Relaxed point defects in Co9Ge4B2 (I-42m)

Each is one defect in a periodic cell, named by the atoms that it adds and removes. Nearby atoms may have rearranged, and its site needn't be the most stable one. Unless it was free, the lattice is the bulk crystal's, which may come from another functional.

One interstitial H atom (B6Co27Ge12H, net moment 20.7 μB), relaxed in r2SCAN with the lattice free:
46
Lattice="0.0113 -8.6651 0.0003 8.6537 8.6537 -0.0007 21.6341 21.6341 6.4393" pbc="T T T"
Ge 3.028 3.027 0.726
Ge 5.65 5.649 0.866
Co 6.059 -0.662 1.042
Co 9.342 2.605 1.036
Co 8.004 6.047 1.042
Co 11.271 9.33 1.036
Co 4.984 1.719 1.092
Co 6.933 3.667 1.104
Co 10.385 4.972 1.092
Co 12.333 6.92 1.104
Ge 7.338 1.331 1.273
Ge 9.997 7.326 1.273
B 8.667 4.318 2.129
B 12.984 8.655 2.129
Co 12.955 12.955 2.15
Ge 15.981 15.98 2.999
Ge 18.638 18.637 2.993
H 12.008 12.007 3.13
Co 13.643 6.927 3.179
Co 11.262 8.012 3.244
Co 14.706 9.306 3.235
Co 12.343 10.367 3.21
Co 16.678 11.249 3.244
Co 19.033 12.331 3.21
Co 15.593 13.631 3.179
Co 17.972 14.694 3.235
Ge 11.648 5.69 3.423
Ge 14.356 11.636 3.423
B 17.317 12.971 4.298
Co 17.309 17.308 4.289
B 21.637 17.304 4.297
Ge 22.969 22.968 5.128
Co 17.961 11.245 5.338
Co 23.362 16.655 5.302
Co 19.911 17.948 5.338
Ge 20.269 20.268 5.302
Co 25.321 23.349 5.301
Co 19.049 13.631 5.396
Co 20.995 15.579 5.398
Co 22.297 19.037 5.396
Co 24.245 20.983 5.398
Ge 24.634 18.638 5.563
Ge 27.304 24.622 5.563
B 21.645 17.304 6.435
B 25.97 21.633 6.435
Co 21.656 21.655 6.438

One interstitial N atom (B10Co45Ge20N, net moment 35.4 μB), relaxed in r2SCAN with the lattice free:
76
Lattice="0 -8.6715 0 -4.3357 4.3357 10.7883 -17.3429 17.3429 21.5766" pbc="T T T"
B -0.003 -4.335 0.007
Co -0.657 -2.61 1.045
Ge -1.331 -1.345 3.048
Co -1.731 -3.683 3.193
Co -2.606 0.657 3.289
Ge -3.007 -3.007 5.168
Co -2.617 -0.658 5.361
Co -3.687 1.729 5.426
B -4.339 0.001 6.47
Co -4.339 4.336 6.459
Co -3.68 -1.724 7.509
Co -4.997 1.725 7.51
Co -6.064 -0.654 7.575
Ge -5.669 -2.99 7.729
B -4.339 0.001 8.612
Ge -5.631 3.006 9.459
Co -5.003 -1.714 9.733
Co -6.054 0.665 9.675
Co -6.838 5.028 9.759
Ge -7.344 -1.291 9.948
Co -4.339 4.336 10.79
B -8.674 4.336 11.145
Ge -7.33 1.331 11.679
Co -6.063 -0.658 11.898
Co -6.894 3.667 11.873
Co -9.345 2.575 11.952
Co -8.004 6.098 11.952
Ge -5.653 -3.005 12.107
Co -8.674 8.672 12.948
B -8.674 4.336 13.012
Co -8.012 2.604 14.011
Co -9.337 6.069 14.011
Co -10.407 3.68 14.077
Ge -10.002 1.332 14.239
Ge -7.347 7.34 14.239
B -8.674 4.336 15.108
Ge -10.006 7.344 15.957
Co -10.396 4.995 16.149
Co -12.354 6.939 16.119
Co -9.326 2.608 16.215
Co -11.278 9.335 16.185
Ge -11.664 3.008 16.36
B -13.01 8.672 17.184
Ge -11.68 5.651 18.089
Ge -14.341 11.693 18.089
Co -11.249 8.002 18.244
Co -13.679 6.892 18.323
Co -12.341 10.453 18.323
B -13.01 8.672 19.051
Co -13.01 13.008 19.406
Ge -16.054 10.002 20.248
Co -12.318 6.835 20.437
Co -13.702 10.509 20.437
Co -14.847 7.98 20.547
N -13.01 8.672 20.492
Co -15.631 12.343 20.463
Ge -14.34 14.3 20.737
Ge -14.355 11.678 22.467
Co -16.691 11.283 22.621
Co -14.791 9.341 22.661
Co -15.622 13.666 22.687
Ge -16.031 16.013 22.895
B -17.346 13.008 23.726
Ge -16.018 10.018 24.624
Co -18.005 11.286 24.835
Co -15.618 12.356 24.77
Co -16.687 14.73 24.835
B -17.346 13.008 25.876
Co -17.346 17.344 25.886
Co -18.002 14.741 26.907
Co -19.078 12.345 26.973
Ge -18.692 18.672 27.148
Co -19.107 13.678 29.033
Co -19.956 17.998 29.151
Ge -20.352 20.335 29.306
Co -21.017 19.058 31.31

One interstitial He atom (B10Co45Ge20He, net moment 34.3 μB), relaxed in r2SCAN with the lattice free:
76
Lattice="-8.6991 0 0 4.3495 4.3495 -10.6574 -17.3981 -17.3982 21.3146" pbc="T T T"
Co 1.739 3.705 -9.633
Ge 3.002 3.009 -7.677
Co 0.661 2.627 -7.507
Co -3.692 1.744 -7.433
Ge 1.348 1.354 -5.544
Co -5.006 1.751 -5.357
Co -2.605 0.638 -5.312
B -4.344 0.012 -4.271
Co 0.005 0.012 -4.271
Co -5.006 -1.728 -3.186
Co -2.605 -0.614 -3.23
Co -6.084 0.638 -3.23
Ge -7.351 -1.331 -2.998
B -4.344 0.012 -2.141
Ge -1.333 -1.326 -1.27
Co -3.692 -1.721 -1.109
Co -8.038 -2.604 -1.035
Co -6.079 -0.644 -1.035
Ge -5.697 -2.985 -0.866
B -8.694 -4.338 -0.006
Ge -3.003 -2.997 0.848
Co -9.35 -2.604 1.024
Co -10.427 -4.993 1.091
Co -6.96 -3.682 1.091
Co -5 -1.722 1.091
Ge -7.352 -1.33 1.267
B -8.694 -4.338 2.121
Co -4.345 -4.338 2.114
Co -9.347 -6.07 3.224
Co -6.96 -4.993 3.15
Co -10.428 -3.682 3.15
Ge -11.705 -5.676 3.386
Ge -5.682 -3 3.386
B -8.694 -4.338 4.256
Ge -5.688 -5.681 5.113
Co -14.783 -8.026 5.301
Co -12.417 -6.948 5.346
Co -8.033 -6.078 5.301
Co -10.434 -4.964 5.346
Ge -10.107 -7.274 5.41
B -13.043 -8.687 6.386
He -8.694 -8.688 6.385
Ge -10.107 -10.1 7.362
Ge -7.281 -7.274 7.363
Co -13.67 -6.948 7.427
Co -14.783 -9.349 7.472
Co -11.304 -8.025 7.471
B -13.043 -8.687 8.517
Co -8.694 -8.688 8.575
Ge -11.705 -11.698 9.388
Co -18.045 -11.304 9.548
Co -11.311 -9.34 9.548
Co -14.776 -8.035 9.548
Co -13.699 -10.422 9.622
Ge -16.04 -10.04 9.792
B -17.393 -13.037 10.651
Co -13.043 -13.037 10.659
Ge -10.036 -10.029 11.505
Co -19.126 -12.381 11.682
Co -16.737 -11.303 11.748
Co -12.388 -10.421 11.682
Ge -14.386 -11.695 11.924
B -17.393 -13.037 12.778
Ge -11.69 -11.684 13.638
Co -18.049 -11.303 13.808
Co -19.126 -13.69 13.882
Co -15.66 -12.384 13.881
B -17.393 -13.037 14.914
Co -13.043 -13.037 14.854
Co -18.019 -14.777 16.004
Co -15.653 -13.699 15.958
Ge -20.329 -14.451 16.067
Co -21.08 -15.647 18.129
Co -16.766 -14.776 18.085
Ge -18.736 -16.043 18.317
Co -20.008 -16.731 20.28

One interstitial F atom (B10Co45FGe20, net moment 39.7 μB), relaxed in r2SCAN with the lattice free:
76
Lattice="0.0226 -8.7084 -0.0081 -4.3332 -4.3332 10.7979 -17.3522 -17.3522 21.5796" pbc="T T T"
Co -0.635 -2.609 1.068
Ge -1.328 -1.335 3.021
Co -1.694 -3.702 3.182
Co -2.571 -8.046 3.278
Ge -3.073 -3.08 4.986
Co -2.602 -9.409 5.365
Co -3.642 -6.913 5.422
B -4.353 -8.638 6.196
Co -4.375 -4.382 6.468
Co -3.799 -9.985 7.56
Co -4.91 -7.099 7.553
F -3.206 -3.213 7.638
Ge -5.721 -11.664 7.722
B -4.323 -8.607 8.916
Ge -5.652 -5.659 9.432
Co -4.971 -10.415 9.75
Co -6.066 -7.999 9.713
Co -6.882 -12.346 9.785
Ge -7.32 -9.986 9.96
B -8.633 -13.026 10.821
Co -4.362 -4.369 10.799
Ge -7.321 -7.328 11.688
Co -9.311 -14.737 11.906
Co -6.913 -13.683 11.858
Co -7.983 -11.283 11.928
Co -6.021 -9.341 11.914
Ge -5.629 -11.7 12.096
B -8.636 -13.016 12.957
Co -8.645 -8.651 12.988
Co -8.006 -14.742 13.972
Co -9.298 -11.295 13.999
Co -10.394 -13.669 14.063
Ge -10.007 -16.009 14.19
Ge -7.293 -10.037 14.198
B -8.652 -13.021 15.083
Ge -9.986 -9.993 15.893
Co -12.299 -19.113 16.131
Co -10.398 -12.328 16.139
Co -11.217 -16.69 16.212
Co -9.323 -14.782 16.228
Ge -11.683 -14.339 16.359
B -12.942 -17.401 16.986
Ge -14.287 -14.294 18.125
Ge -11.624 -11.631 18.154
Co -11.403 -17.959 18.343
Co -13.65 -19.163 18.371
Co -14.289 -16.848 18.35
Co -12.329 -15.545 18.389
Co -10.448 -13.679 18.379
Co -12.969 -12.976 19.441
B -12.91 -17.371 19.706
Co -15.57 -22.339 20.494
Co -12.303 -19.115 20.503
Co -14.718 -18.019 20.54
Co -13.624 -15.6 20.502
Ge -15.935 -15.942 20.656
Ge -14.29 -20.369 20.75
B -17.33 -21.682 21.611
Ge -14.31 -14.317 22.5
Co -16.667 -23.41 22.661
Co -15.587 -21.031 22.718
Co -14.695 -16.697 22.669
Ge -16.004 -18.678 22.886
B -17.32 -21.685 23.747
Ge -15.991 -15.998 24.614
Co -15.599 -22.346 24.789
Co -17.973 -23.442 24.853
Co -16.683 -19.952 24.866
B -17.325 -21.701 25.873
Co -17.34 -17.347 25.877
Co -19.086 -22.371 27.018
Co -18.045 -19.984 26.953
Ge -18.642 -24.731 27.149
Co -19.849 -25.377 29.178
Ge -20.301 -23.103 29.31
Co -20.983 -24.263 31.373

One interstitial O atom (B10Co45Ge20O, net moment 38.2 μB), relaxed in r2SCAN with the lattice free:
76
Lattice="0.0347 -8.698 0.0022 -4.3288 -4.3289 -10.7557 17.321 17.3211 21.5069" pbc="T T T"
Co -3.674 -10.4 -9.744
Ge -3.048 -11.772 -7.918
Co -2.61 -9.396 -7.575
Co -1.741 -5.016 -7.513
Ge -1.272 -9.996 -5.634
Co -0.629 -6.104 -5.375
Co -1.414 -3.803 -5.39
Co 0.036 -8.688 -4.308
B 0.069 -4.372 -4.126
Co 0.69 -6.105 -3.256
Co -0.661 -2.609 -3.255
Co 1.751 -3.677 -3.184
Ge 1.314 -1.321 -2.997
B 0.017 -4.355 -2.15
Ge 1.358 -7.366 -1.278
Co 1.743 -5.013 -1.11
Co 2.612 -0.67 -1.05
Co 0.66 -2.62 -1.041
Ge 3.009 -3.023 -0.87
Ge 3.018 -5.706 0.842
Co 2.618 0.629 1.009
Co 1.739 -3.709 1.104
Co 3.694 -1.758 1.094
Co 4.98 1.714 1.102
Ge 1.352 -1.369 1.233
Co 4.354 -4.369 2.121
B 4.341 -0.026 2.126
Co 5.027 -1.769 3.162
Co 6.094 0.642 3.25
Co 3.622 1.693 3.178
Ge 3.014 -3.042 3.386
Ge 5.648 2.988 3.384
B 4.38 -0.057 4.092
Ge 5.692 -3.032 5.15
Co 8.014 6.008 5.349
Co 6.034 -0.675 5.351
Co 4.967 1.735 5.393
Co 6.914 3.674 5.378
Ge 7.252 1.353 5.552
B 8.646 4.372 6.628
Ge 7.363 -1.361 7.287
Ge 10.022 1.298 7.461
Co 6.913 4.993 7.497
Co 7.987 2.597 7.559
Co 9.341 6.054 7.569
Co 8.659 -0.065 8.622
B 8.663 4.32 8.603
Ge 11.69 2.966 9.484
Co 9.325 2.585 9.647
Co 8.005 6.046 9.643
Co 11.274 9.299 9.645
Co 10.398 4.963 9.712
Ge 9.995 7.312 9.883
B 8.673 4.311 10.742
Co 13.023 4.299 10.768
Ge 10.018 1.295 11.591
Co 10.4 3.65 11.788
Co 11.26 7.997 11.847
Co 12.339 10.374 11.786
Ge 11.649 5.655 11.986
B 12.992 8.644 12.879
Ge 11.706 2.982 13.72
Co 11.249 9.33 13.916
Co 12.331 6.891 13.996
Co 13.66 10.397 14.003
B 12.961 8.683 14.845
Co 13.003 4.279 15.114
Co 13.544 7.218 16.119
Co 14.753 9.27 16.146
O 14.083 5.359 16.324
Ge 14.371 11.555 16.305
Co 14.738 7.971 18.254
Co 15.615 12.29 18.312
Ge 16.026 9.946 18.512
Co 16.676 11.244 20.459
B 17.329 12.976 21.496

One interstitial C atom (B10CCo45Ge20, net moment 35.9 μB), relaxed in r2SCAN with the lattice free:
76
Lattice="-0.0311 -8.6638 -0.0033 -4.3124 4.3124 -10.7693 17.2574 -17.2575 21.5321" pbc="T T T"
Co -3.742 -1.76 -9.771
Ge -3.032 -3.04 -7.794
Co -2.596 -0.683 -7.601
Ge -1.345 -1.373 -5.619
Co -0.655 -6.085 -5.391
Co -1.729 -3.706 -5.437
B 0.006 -4.341 -4.364
Co 0.066 -0.069 -4.4
Co 0.631 -6.061 -3.278
Co -0.67 -2.633 -3.28
Co 1.723 -3.69 -3.212
Ge -1.247 1.244 -3.16
Ge 1.339 -1.341 -3.027
B -0.015 -4.315 -2.183
Ge 1.266 -7.331 -1.297
Co 2.58 -9.328 -1.08
Co 1.656 -5.012 -1.119
Co 0.662 -2.613 -1.077
Ge 3.04 -3.042 -0.965
B -0.021 -4.327 -0.024
Co 2.566 -8.042 1.026
Ge 2.848 -5.737 0.976
Co 3.639 -10.39 1.054
Co 1.724 -3.673 1.057
Co 4.912 -6.992 1.153
Ge 1.337 -1.34 1.263
Co 4.346 -4.349 2.053
B 4.286 -8.686 2.169
Co 4.962 -10.383 3.165
Co 2.576 -9.335 3.242
Co 3.631 -6.949 3.204
Co 6.024 -7.986 3.256
Ge 3.02 -3.023 3.402
Ge 5.626 -5.629 3.471
B 4.303 -8.659 4.288
Ge 5.652 -11.633 5.147
Co 7.985 -11.25 5.329
Co 6.026 -9.3 5.332
Co 6.892 -13.631 5.403
Co 4.965 -6.925 5.406
Ge 7.306 -7.308 5.583
B 8.62 -12.984 6.402
Ge 9.94 -15.952 7.281
Ge 7.286 -9.973 7.284
Co 6.912 -12.309 7.486
Co 9.286 -11.222 7.515
Co 7.969 -14.701 7.554
B 8.594 -12.964 8.583
Co 8.835 -8.838 8.593
C 10.299 -10.301 8.8
Ge 11.61 -14.245 9.47
Co 9.291 -14.635 9.647
Co 10.288 -12.143 9.649
Co 11.218 -16.601 9.664
Co 7.935 -11.252 9.668
Ge 9.484 -9.486 10.598
B 8.606 -12.958 10.742
Co 12.931 -12.934 10.763
Ge 10.016 -15.826 11.742
Co 12.321 -15.544 11.792
Co 10.351 -13.549 11.764
Co 11.271 -17.891 11.919
Ge 11.587 -11.59 12.046
B 12.965 -17.265 12.935
Ge 11.631 -14.259 13.741
Co 12.264 -19.002 14.022
Co 11.228 -16.609 13.97
Co 13.614 -15.554 14.008
Co 12.932 -12.934 15.048
B 12.938 -17.281 15.054
Co 13.578 -19.005 16.098
Co 14.676 -16.636 16.145
Ge 14.292 -14.295 16.239
Co 15.501 -22.264 18.281
Co 14.652 -17.922 18.257
Co 16.422 -23.266 20.415

One interstitial S atom (B10Co45Ge20S, net moment 36.7 μB), relaxed in r2SCAN with the lattice free:
76
Lattice="0.0231 -8.72 -0.0518 -4.3086 4.3086 -10.7136 17.3603 -17.3604 21.3236" pbc="T T T"
Co -3.665 -1.778 -9.688
Ge -2.966 -3.073 -7.733
Co -2.594 -0.716 -7.545
Ge -1.284 -1.399 -5.633
Co -1.653 -3.766 -5.485
Co -0.547 -6.158 -5.385
Co 0.083 -8.776 -4.409
B 0.09 -4.402 -4.415
Co 0.777 -6.107 -3.277
Co -0.591 -2.669 -3.309
Ge 1.389 -10.082 -3.083
B 0.059 -4.381 -2.192
Ge 1.402 -7.363 -1.3
Co 2.692 -9.314 -1.16
Co 1.738 -4.975 -1.098
Co 0.598 -2.665 -1.108
Ge 2.797 -11.49 -0.651
Co 0.02 -8.713 -0.065
Ge 2.974 -5.749 0.886
Co 2.633 -8.058 0.975
Co 5.058 -6.957 0.964
Co 3.744 -10.371 1.093
Co 1.655 -3.717 1.144
Ge 1.318 -10.011 1.298
Co 4.357 -13.049 2.018
B 4.386 -8.667 2.075
Co 5.052 -10.43 3.117
Co 6.109 -8.034 3.15
Co 3.712 -6.968 3.085
Co 2.655 -9.382 3.19
Ge 5.699 -14.392 3.291
Ge 3.058 -11.75 3.381
B 4.393 -8.712 4.207
Ge 5.735 -11.74 5.029
Co 8.102 -11.372 5.176
Co 6.136 -9.373 5.241
Ge 7.358 -16.051 5.277
Co 6.997 -13.728 5.25
Co 5.012 -6.97 5.302
B 8.738 -13.115 6.247
Ge 10.188 -16.133 7.039
Ge 7.418 -10.161 7.091
Co 8.064 -14.795 7.378
Co 10.442 -13.802 7.385
Co 7.005 -12.434 7.352
Co 9.396 -11.445 7.381
Co 6.079 -8.037 7.43
S 8.195 -16.888 8.136
B 8.716 -13.083 8.47
Ge 10.171 -18.864 9.246
Co 11.341 -16.771 9.448
Ge 11.699 -14.427 9.362
Co 8.055 -11.313 9.5
Co 9.31 -14.763 9.563
Co 10.446 -12.436 9.555
Co 8.717 -17.409 10.169
B 13.029 -17.42 10.597
B 8.704 -13.002 10.649
Ge 10.085 -15.999 11.548
Co 11.292 -18.083 11.625
Co 12.394 -15.658 11.637
Co 10.422 -13.669 11.688
Ge 11.721 -20.414 11.805
B 13.003 -17.411 12.737
Ge 11.718 -14.367 13.643
Co 11.304 -16.736 13.747
Co 12.369 -19.134 13.812
Co 13.718 -15.68 13.852
Co 13.092 -21.785 14.901
B 13.048 -17.417 14.869
Co 13.709 -19.161 15.902
Co 14.803 -16.786 15.99
Ge 14.46 -23.153 16.13
Co 15.781 -22.421 18.042
Ge 16.113 -24.806 18.202
Co 16.771 -23.471 20.217

One interstitial Cl atom (B10ClCo45Ge20, net moment 37.3 μB), relaxed in r2SCAN with the lattice free:
76
Lattice="-0.0025 -8.7374 0.0553 -4.303 -4.3031 -10.7313 17.3459 17.346 21.3521" pbc="T T T"
Co -3.627 -10.432 -9.633
Ge -2.968 -2.976 -7.679
Co -2.549 -9.375 -7.439
Co -0.589 -6.027 -5.4
Co -1.718 -3.715 -5.379
Ge -1.425 -1.433 -5.134
B 0.014 -4.369 -4.304
Cl 0.551 0.543 -3.937
Co 0.642 -6.065 -3.176
Co 1.733 -3.784 -3.163
Co -0.64 -2.713 -3.2
Ge 1.401 -1.551 -2.89
B -0.005 -4.405 -2.046
Co 2.601 -0.673 -1.051
Ge 1.38 1.372 -1.1
Co 1.74 -5.04 -1.046
Co 0.633 -2.677 -0.977
Ge 3.014 -3.053 -0.835
B 4.338 -0.009 -0.009
Ge 3.043 3.035 0.868
Co 2.616 0.671 1.043
Co 3.683 -1.729 1.068
Co 5.016 1.739 1.111
Co 1.745 -3.729 1.166
Ge 1.325 -1.358 1.267
B 4.344 0.041 2.114
Co 4.395 4.387 2.131
Co 4.976 -1.661 3.09
Co 2.614 -0.651 3.214
Co 6.099 0.638 3.225
Co 3.673 1.748 3.237
Ge 5.761 2.947 3.306
Ge 2.952 -2.984 3.361
B 4.332 0.02 4.26
Co 4.338 4.33 4.665
Ge 5.952 5.944 4.73
Co 7.021 3.708 5.277
Co 8.116 6.028 5.299
Co 6.033 -0.629 5.354
Co 4.999 1.713 5.428
Ge 7.341 1.318 5.501
B 8.68 4.311 6.372
Ge 7.339 7.331 7.219
Ge 10.004 9.996 7.27
Co 7.998 2.579 7.47
Co 10.335 3.657 7.476
Co 6.983 4.939 7.5
Co 9.264 6.031 7.513
Co 8.655 8.647 8.546
B 8.644 4.292 8.63
Ge 11.656 11.648 9.327
Co 11.281 9.288 9.536
Co 9.293 2.536 9.592
Co 8.008 6.038 9.63
Co 10.371 4.931 9.699
Ge 9.995 7.311 9.841
Co 12.999 12.991 10.599
B 13.039 8.636 10.667
Ge 9.998 9.99 11.492
Co 10.384 3.623 11.733
Co 11.319 7.981 11.744
Co 12.368 10.379 11.678
Ge 11.69 5.622 11.943
B 13.09 8.641 12.79
Ge 11.73 11.722 13.557
Co 11.388 9.274 13.766
Co 12.398 6.912 13.89
Co 13.686 10.397 13.901
B 13.068 8.629 14.936
Co 13.023 13.015 14.931
Co 13.636 6.883 16.028
Co 14.761 9.297 16.104
Ge 14.367 11.639 16.177
Co 15.628 12.296 18.146
Ge 15.8 10.001 18.518
Co 16.678 11.201 20.356
